Relaxed surfaces of CoGa2 (P4/mmm)

Miller indices refer to the conventional cell with roughly a = 4.1 Å, c = 2.6 Å. A slab's termination, or an adsorbate's site, needn't be the most stable one. Unless it was free, the lattice is the bulk crystal's, which may come from another functional.

A (111) slab (5 Co and 10 Ga atoms), relaxed in RPBE:
15
Lattice="4.9648 0 0 1.4433 4.7503 0 0 0 21.9576" pbc="T T F"
Ga 5.67 2.374 6.808
Ga 3.919 4.735 6.808
Co 6.397 4.742 7.124
Ga 4.254 1.343 8.952
Ga 2.522 3.679 8.952
Co 4.991 3.7 9.06
Ga 2.8 0.235 10.979
Ga 1.039 2.61 10.979
Co 3.521 2.61 10.979
Co 2.051 1.521 12.898
Ga 4.521 1.541 13.005
Ga 2.789 3.878 13.005
Co 0.646 0.479 14.833
Ga 3.123 0.486 15.15
Ga 1.373 2.847 15.15

A (111) slab with H added as an adsorbate (15 Co, 30 Ga and 1 H atoms), relaxed in RPBE with the first 27 atoms held:
46
Lattice="6.4081 4.7503 0 -2.0781 9.5007 0 0 0 21.9576" pbc="T T F"
Ga 0.705 2.374 5.558
Ga 3.919 4.735 5.558
Ga 2.148 7.124 5.558
Ga 0.398 9.485 5.558
Ga 5.363 9.485 5.558
Ga 3.592 11.874 5.558
Co 1.432 4.742 5.874
Co 6.397 4.742 5.874
Co 2.876 9.493 5.874
Ga 2.522 3.679 7.702
Ga 0.732 6.093 7.702
Ga 5.697 6.093 7.702
Ga -1 8.43 7.702
Ga 3.965 8.43 7.702
Ga 2.175 10.844 7.702
Co 0.027 3.7 7.81
Co 4.991 3.7 7.81
Co 1.47 8.451 7.81
Ga 1.039 2.61 9.729
Co 3.521 2.61 9.729
Ga -0.722 4.986 9.729
Ga 4.243 4.986 9.729
Co 0 7.361 9.729
Ga 2.482 7.361 9.729
Co 4.965 7.361 9.729
Ga 0.722 9.736 9.729
Ga 3.926 12.111 9.729
Co 2.049 1.519 11.627
Co 3.508 6.282 11.638
Co 4.953 11.031 11.638
Ga 2.785 3.883 11.744
Ga 2.447 11.037 11.745
Ga 1.011 6.296 11.764
Ga 5.976 6.304 11.776
Ga -0.719 8.636 11.777
Ga 4.239 8.638 11.764
Co 2.093 5.219 13.586
Co 3.524 9.986 13.586
Co 0.664 0.496 13.66
Ga 1.365 2.86 13.877
Ga 4.551 5.201 13.856
Ga -0.4 5.251 13.906
Ga 2.83 7.592 13.907
Ga 1.054 9.976 13.877
Ga 4.223 12.344 13.856
H 0.578 0.454 15.165

A (111) slab with S added as an adsorbate (15 Co, 30 Ga and 1 S atoms), relaxed in RPBE with the first 27 atoms held:
46
Lattice="6.4081 4.7503 0 -2.0781 9.5007 0 0 0 21.9576" pbc="T T F"
Ga 0.705 2.374 5.558
Ga 3.919 4.735 5.558
Ga 2.148 7.124 5.558
Ga 0.398 9.485 5.558
Ga 5.363 9.485 5.558
Ga 3.592 11.874 5.558
Co 1.432 4.742 5.874
Co 6.397 4.742 5.874
Co 2.876 9.493 5.874
Ga 2.522 3.679 7.702
Ga 0.732 6.093 7.702
Ga 5.697 6.093 7.702
Ga -1 8.43 7.702
Ga 3.965 8.43 7.702
Ga 2.175 10.844 7.702
Co 0.027 3.7 7.81
Co 4.991 3.7 7.81
Co 1.47 8.451 7.81
Ga 1.039 2.61 9.729
Co 3.521 2.61 9.729
Ga -0.722 4.986 9.729
Ga 4.243 4.986 9.729
Co 0 7.361 9.729
Ga 2.482 7.361 9.729
Co 4.965 7.361 9.729
Ga 0.722 9.736 9.729
Ga 3.926 12.111 9.729
Co 3.503 6.277 11.635
Co 2.037 1.578 11.687
Ga 5.962 6.244 11.705
Ga -0.708 8.615 11.725
Ga 4.188 8.639 11.706
Co 4.988 10.991 11.687
Ga 2.437 11.067 11.723
Ga 2.795 3.895 11.812
Ga 1.018 6.291 11.811
Co -1.463 9.869 13.547
Co 3.418 9.983 13.547
Co 2.267 5.361 13.672
Ga 1.312 2.599 13.895
Ga -0.654 5.255 13.896
Ga 4.638 5.297 13.913
Ga 2.892 7.649 13.913
Ga 1.01 9.895 13.882
Ga 4.157 12.343 13.881
S 1.049 4.459 15.279

A (111) slab with S added as an adsorbate (15 Co, 30 Ga and 1 S atoms), relaxed in RPBE with the first 27 atoms held:
46
Lattice="6.4081 4.7503 0 -2.0781 9.5007 0 0 0 21.9576" pbc="T T F"
Ga 0.705 2.374 5.558
Ga 3.919 4.735 5.558
Ga 2.148 7.124 5.558
Ga 0.398 9.485 5.558
Ga 5.363 9.485 5.558
Ga 3.592 11.874 5.558
Co 1.432 4.742 5.874
Co 6.397 4.742 5.874
Co 2.876 9.493 5.874
Ga 2.522 3.679 7.702
Ga 0.732 6.093 7.702
Ga 5.697 6.093 7.702
Ga -1 8.43 7.702
Ga 3.965 8.43 7.702
Ga 2.175 10.844 7.702
Co 0.027 3.7 7.81
Co 4.991 3.7 7.81
Co 1.47 8.451 7.81
Ga 1.039 2.61 9.729
Co 3.521 2.61 9.729
Ga -0.722 4.986 9.729
Ga 4.243 4.986 9.729
Co 0 7.361 9.729
Ga 2.482 7.361 9.729
Co 4.965 7.361 9.729
Ga 0.722 9.736 9.729
Ga 3.926 12.111 9.729
Ga 2.78 3.899 11.713
Ga 0.991 6.301 11.727
Co 3.493 6.281 11.65
Ga 4.239 8.617 11.727
Ga 2.46 11.027 11.713
Co 4.947 11.017 11.65
Co 2.074 1.538 11.753
Ga 5.975 6.297 11.771
Ga -0.725 8.637 11.771
Co 0.507 0.376 13.619
Co 2.065 5.267 13.551
Co 3.562 9.945 13.551
Ga 1.504 2.949 13.922
Ga -0.395 5.226 13.883
Ga 4.486 5.168 13.867
Ga 2.807 7.603 13.883
Ga 1.181 10.083 13.922
Ga 4.17 12.291 13.867
S 1.596 1.183 15.467
